Relaxed structures from a DFT study of CH3C(CH3)O adsorbed on Rh(111)

They can include metastable forms and reference structures, such as a clean host or a free molecule. Learned potentials proposed many of the starting structures, and made any amorphous part.

A slab (C3H6ORh64), relaxed in rev-vdW-DF2 with the first 32 atoms held:
74
Lattice="10.7803 0 0 -5.3901 9.336 0 0 0 25" pbc="T T F"
Rh 0 1.556 6
Rh 2.695 1.556 6
Rh 5.39 1.556 6
Rh 8.085 1.556 6
Rh -1.347 3.89 6
Rh 1.347 3.89 6
Rh 4.043 3.89 6
Rh 6.738 3.89 6
Rh -2.695 6.224 6
Rh 0 6.224 6
Rh 2.695 6.224 6
Rh 5.39 6.224 6
Rh -4.043 8.558 6
Rh -1.348 8.558 6
Rh 1.348 8.558 6
Rh 4.043 8.558 6
Rh 1.347 0.778 8.2
Rh 4.043 0.778 8.2
Rh 6.738 0.778 8.2
Rh 9.433 0.778 8.2
Rh 0 3.112 8.2
Rh 2.695 3.112 8.2
Rh 5.39 3.112 8.2
Rh 8.085 3.112 8.2
Rh -1.347 5.446 8.2
Rh 1.347 5.446 8.2
Rh 4.043 5.446 8.2
Rh 6.738 5.446 8.2
Rh -2.695 7.78 8.2
Rh 0 7.78 8.2
Rh 2.695 7.78 8.2
Rh 5.39 7.78 8.2
Rh 5.383 0.006 10.362
Rh 8.082 0.002 10.361
Rh 1.338 2.33 10.368
Rh 4.034 2.338 10.364
Rh 6.729 2.337 10.362
Rh 9.429 2.332 10.364
Rh -0.003 4.67 10.361
Rh 2.693 4.678 10.369
Rh 5.384 4.698 10.405
Rh 8.079 4.671 10.363
Rh -1.353 7.005 10.363
Rh 1.347 7.006 10.364
Rh 4.04 7.017 10.372
Rh 6.729 7.007 10.357
Rh -2.725 9.326 10.405
Rh 5.375 9.331 10.372
Rh -0.007 1.579 12.527
Rh 2.691 1.557 12.532
Rh 5.384 1.559 12.53
Rh 8.073 1.56 12.525
Rh -1.347 3.89 12.527
Rh 1.35 3.888 12.531
Rh 4.039 3.891 12.532
Rh 6.742 3.877 12.531
Rh -2.654 6.2 12.521
Rh 0 6.223 12.527
Rh 2.673 6.218 12.527
Rh -1.335 8.56 12.531
Rh 1.337 8.565 12.525
Rh 5.42 6.221 12.584
Rh -4.026 8.532 12.585
Rh 4.001 8.583 12.632
O 5.81 7.531 14.249
C 4.643 8.21 14.607
H 0.265 0.805 14.818
H 3.456 6.382 14.809
C 10.329 0.158 15.362
C 3.67 7.319 15.359
H 9.407 0.726 15.544
H 2.725 7.845 15.547
H 4.118 7.03 16.329
H 5.404 9.245 16.335

A slab (C3H6ORh64), relaxed in rev-vdW-DF2 with the first 32 atoms held:
74
Lattice="10.7803 0 0 -5.3901 9.336 0 0 0 25" pbc="T T F"
Rh 0 1.556 6
Rh 2.695 1.556 6
Rh 5.39 1.556 6
Rh 8.085 1.556 6
Rh -1.347 3.89 6
Rh 1.347 3.89 6
Rh 4.043 3.89 6
Rh 6.738 3.89 6
Rh -2.695 6.224 6
Rh 0 6.224 6
Rh 2.695 6.224 6
Rh 5.39 6.224 6
Rh -4.043 8.558 6
Rh -1.348 8.558 6
Rh 1.348 8.558 6
Rh 4.043 8.558 6
Rh 1.347 0.778 8.2
Rh 4.043 0.778 8.2
Rh 6.738 0.778 8.2
Rh 9.433 0.778 8.2
Rh 0 3.112 8.2
Rh 2.695 3.112 8.2
Rh 5.39 3.112 8.2
Rh 8.085 3.112 8.2
Rh -1.347 5.446 8.2
Rh 1.347 5.446 8.2
Rh 4.043 5.446 8.2
Rh 6.738 5.446 8.2
Rh -2.695 7.78 8.2
Rh 0 7.78 8.2
Rh 2.695 7.78 8.2
Rh 5.39 7.78 8.2
Rh 0.002 0.002 10.367
Rh 2.701 -0.001 10.372
Rh 8.072 0.003 10.368
Rh 1.367 2.321 10.401
Rh 4.038 2.332 10.358
Rh 6.71 2.321 10.401
Rh 9.428 2.335 10.365
Rh -0.006 4.667 10.361
Rh 2.691 4.671 10.361
Rh 5.385 4.67 10.363
Rh 8.082 4.669 10.361
Rh -4.044 7.008 10.363
Rh -1.352 7.007 10.363
Rh 1.339 7.008 10.364
Rh 4.037 7.008 10.364
Rh -0.014 9.334 10.37
Rh -0.01 1.565 12.533
Rh 8.077 1.565 12.533
Rh -1.354 3.896 12.53
Rh 1.328 3.916 12.531
Rh 4.032 3.949 12.52
Rh 6.742 3.909 12.53
Rh -2.703 6.229 12.524
Rh -0.01 6.227 12.526
Rh 2.687 6.237 12.527
Rh 5.385 6.236 12.528
Rh -4.071 8.557 12.528
Rh 1.358 8.557 12.531
Rh 4.033 8.571 12.531
Rh 2.693 1.598 12.59
Rh 5.372 1.597 12.588
Rh -1.355 8.524 12.628
O 4.033 1.283 14.244
C -1.365 9.268 14.604
H -3.543 9.171 14.801
H 0.81 9.162 14.818
C -2.627 8.887 15.357
C -0.11 8.874 15.362
H -0.09 7.792 15.547
H -2.653 7.808 15.556
H 2.737 0.093 16.322
H 5.3 0.067 16.334

A slab (C3H6ORh64), relaxed in rev-vdW-DF2 with the first 32 atoms held:
74
Lattice="10.7803 0 0 -5.3901 9.336 0 0 0 25" pbc="T T F"
Rh 0 1.556 6
Rh 2.695 1.556 6
Rh 5.39 1.556 6
Rh 8.085 1.556 6
Rh -1.347 3.89 6
Rh 1.347 3.89 6
Rh 4.043 3.89 6
Rh 6.738 3.89 6
Rh -2.695 6.224 6
Rh 0 6.224 6
Rh 2.695 6.224 6
Rh 5.39 6.224 6
Rh -4.043 8.558 6
Rh -1.348 8.558 6
Rh 1.348 8.558 6
Rh 4.043 8.558 6
Rh 1.347 0.778 8.2
Rh 4.043 0.778 8.2
Rh 6.738 0.778 8.2
Rh 9.433 0.778 8.2
Rh 0 3.112 8.2
Rh 2.695 3.112 8.2
Rh 5.39 3.112 8.2
Rh 8.085 3.112 8.2
Rh -1.347 5.446 8.2
Rh 1.347 5.446 8.2
Rh 4.043 5.446 8.2
Rh 6.738 5.446 8.2
Rh -2.695 7.78 8.2
Rh 0 7.78 8.2
Rh 2.695 7.78 8.2
Rh 5.39 7.78 8.2
Rh 2.684 0.003 10.364
Rh 5.388 0.004 10.363
Rh 8.086 0 10.383
Rh 1.34 2.335 10.363
Rh 4.036 2.338 10.364
Rh 6.733 2.335 10.364
Rh 9.426 2.335 10.363
Rh -0.007 4.672 10.365
Rh 2.69 4.674 10.363
Rh 5.382 4.675 10.364
Rh 8.079 4.672 10.365
Rh -1.354 7.006 10.365
Rh 1.344 7.007 10.364
Rh 4.036 7.018 10.387
Rh 6.73 7.006 10.362
Rh 5.373 9.334 10.387
Rh -0.001 1.576 12.524
Rh 2.689 1.564 12.533
Rh 5.378 1.563 12.531
Rh 8.068 1.582 12.525
Rh -1.355 3.897 12.532
Rh 1.339 3.895 12.533
Rh 4.034 3.893 12.533
Rh 6.728 3.896 12.531
Rh -2.698 6.226 12.53
Rh -0.01 6.227 12.532
Rh 2.679 6.215 12.524
Rh 5.39 6.21 12.525
Rh -4.03 8.566 12.524
Rh -1.357 8.564 12.531
Rh 1.316 8.56 12.524
Rh 4.041 8.559 12.637
O 3.74 8.707 14.723
H 5.704 6.867 15.129
H -4.364 8.478 15.062
C 5.757 7.829 15.677
C 4.399 8.433 15.741
H 6.204 7.673 16.666
H 2.785 9.158 16.956
C 3.786 8.728 17.075
H 9.824 0.09 17.631
H 3.734 7.803 17.672

A slab (C3H6ORh64), relaxed in rev-vdW-DF2 with the first 32 atoms held:
74
Lattice="10.7803 0 0 -5.3901 9.336 0 0 0 25" pbc="T T F"
Rh 0 1.556 6
Rh 2.695 1.556 6
Rh 5.39 1.556 6
Rh 8.085 1.556 6
Rh -1.347 3.89 6
Rh 1.347 3.89 6
Rh 4.043 3.89 6
Rh 6.738 3.89 6
Rh -2.695 6.224 6
Rh 0 6.224 6
Rh 2.695 6.224 6
Rh 5.39 6.224 6
Rh -4.043 8.558 6
Rh -1.348 8.558 6
Rh 1.348 8.558 6
Rh 4.043 8.558 6
Rh 1.347 0.778 8.2
Rh 4.043 0.778 8.2
Rh 6.738 0.778 8.2
Rh 9.433 0.778 8.2
Rh 0 3.112 8.2
Rh 2.695 3.112 8.2
Rh 5.39 3.112 8.2
Rh 8.085 3.112 8.2
Rh -1.347 5.446 8.2
Rh 1.347 5.446 8.2
Rh 4.043 5.446 8.2
Rh 6.738 5.446 8.2
Rh -2.695 7.78 8.2
Rh 0 7.78 8.2
Rh 2.695 7.78 8.2
Rh 5.39 7.78 8.2
Rh -0.001 0.003 10.363
Rh 8.077 0.004 10.365
Rh 1.345 2.334 10.363
Rh 4.038 2.334 10.364
Rh 6.731 2.335 10.363
Rh 9.428 2.338 10.364
Rh -2.699 4.675 10.363
Rh -0.007 4.674 10.364
Rh 2.69 4.672 10.365
Rh 5.385 4.672 10.366
Rh -1.351 7.018 10.387
Rh 1.34 7.008 10.363
Rh 4.037 7.006 10.365
Rh 6.734 7.007 10.362
Rh -2.691 9.334 10.386
Rh -0.014 9.334 10.384
Rh -0.011 1.563 12.533
Rh 2.677 1.578 12.527
Rh 5.389 1.577 12.521
Rh 8.079 1.563 12.532
Rh -1.354 3.891 12.533
Rh 1.339 3.894 12.531
Rh 4.035 3.897 12.532
Rh 6.73 3.894 12.533
Rh -2.709 6.213 12.521
Rh 0.004 6.212 12.526
Rh 2.689 6.227 12.533
Rh 5.378 6.225 12.53
Rh -4.071 8.564 12.525
Rh 1.361 8.56 12.525
Rh 4.036 8.564 12.531
Rh -1.359 8.558 12.639
O -1.127 8.763 14.729
H -2.463 6.436 15.039
H -3.629 7.755 15.142
C -2.771 7.295 15.672
C -1.656 8.276 15.744
H -3.09 6.935 16.658
H 5.054 0.107 16.968
C -1.138 8.705 17.081
H -0.767 7.825 17.631
H -1.961 9.126 17.68

A slab (C3H6ORh64), relaxed in rev-vdW-DF2 with the first 32 atoms held:
74
Lattice="10.7803 0 0 -5.3901 9.336 0 0 0 25" pbc="T T F"
Rh 0 1.556 6
Rh 2.695 1.556 6
Rh 5.39 1.556 6
Rh 8.085 1.556 6
Rh -1.347 3.89 6
Rh 1.347 3.89 6
Rh 4.043 3.89 6
Rh 6.738 3.89 6
Rh -2.695 6.224 6
Rh 0 6.224 6
Rh 2.695 6.224 6
Rh 5.39 6.224 6
Rh -4.043 8.558 6
Rh -1.348 8.558 6
Rh 1.348 8.558 6
Rh 4.043 8.558 6
Rh 1.347 0.778 8.2
Rh 4.043 0.778 8.2
Rh 6.738 0.778 8.2
Rh 9.433 0.778 8.2
Rh 0 3.112 8.2
Rh 2.695 3.112 8.2
Rh 5.39 3.112 8.2
Rh 8.085 3.112 8.2
Rh -1.347 5.446 8.2
Rh 1.347 5.446 8.2
Rh 4.043 5.446 8.2
Rh 6.738 5.446 8.2
Rh -2.695 7.78 8.2
Rh 0 7.78 8.2
Rh 2.695 7.78 8.2
Rh 5.39 7.78 8.2
Rh 2.69 0.007 10.365
Rh 5.387 0.025 10.393
Rh 8.079 0.012 10.366
Rh 10.772 0.005 10.361
Rh 1.337 2.339 10.368
Rh 4.045 2.336 10.374
Rh 6.738 2.334 10.358
Rh 9.419 2.334 10.366
Rh -0.017 4.669 10.363
Rh 2.694 4.669 10.355
Rh 5.39 4.665 10.374
Rh 8.063 4.659 10.393
Rh -1.359 7.009 10.365
Rh 1.339 7.017 10.363
Rh 4.034 7.009 10.368
Rh 6.729 7.004 10.365
Rh 0.004 1.554 12.53
Rh 2.674 1.561 12.531
Rh -1.335 3.903 12.523
Rh 1.337 3.902 12.527
Rh 3.991 3.92 12.517
Rh -2.708 6.232 12.53
Rh -0.008 6.229 12.529
Rh 2.68 6.229 12.527
Rh 5.376 6.241 12.531
Rh 1.343 8.541 12.522
Rh -4.044 8.559 12.53
Rh -1.36 8.567 12.53
Rh 4.046 8.557 12.53
Rh 8.128 1.533 12.641
Rh 5.394 1.577 12.586
Rh 6.722 3.877 12.585
O 6.257 2.614 14.257
C 7.432 1.938 14.602
H 6.431 0.001 14.821
H -2.178 3.778 14.822
C 7.141 0.653 15.363
C 8.397 2.835 15.363
H 9.347 2.317 15.548
H 8.066 0.092 15.55
H 6.673 0.905 16.334
H 7.945 3.11 16.334
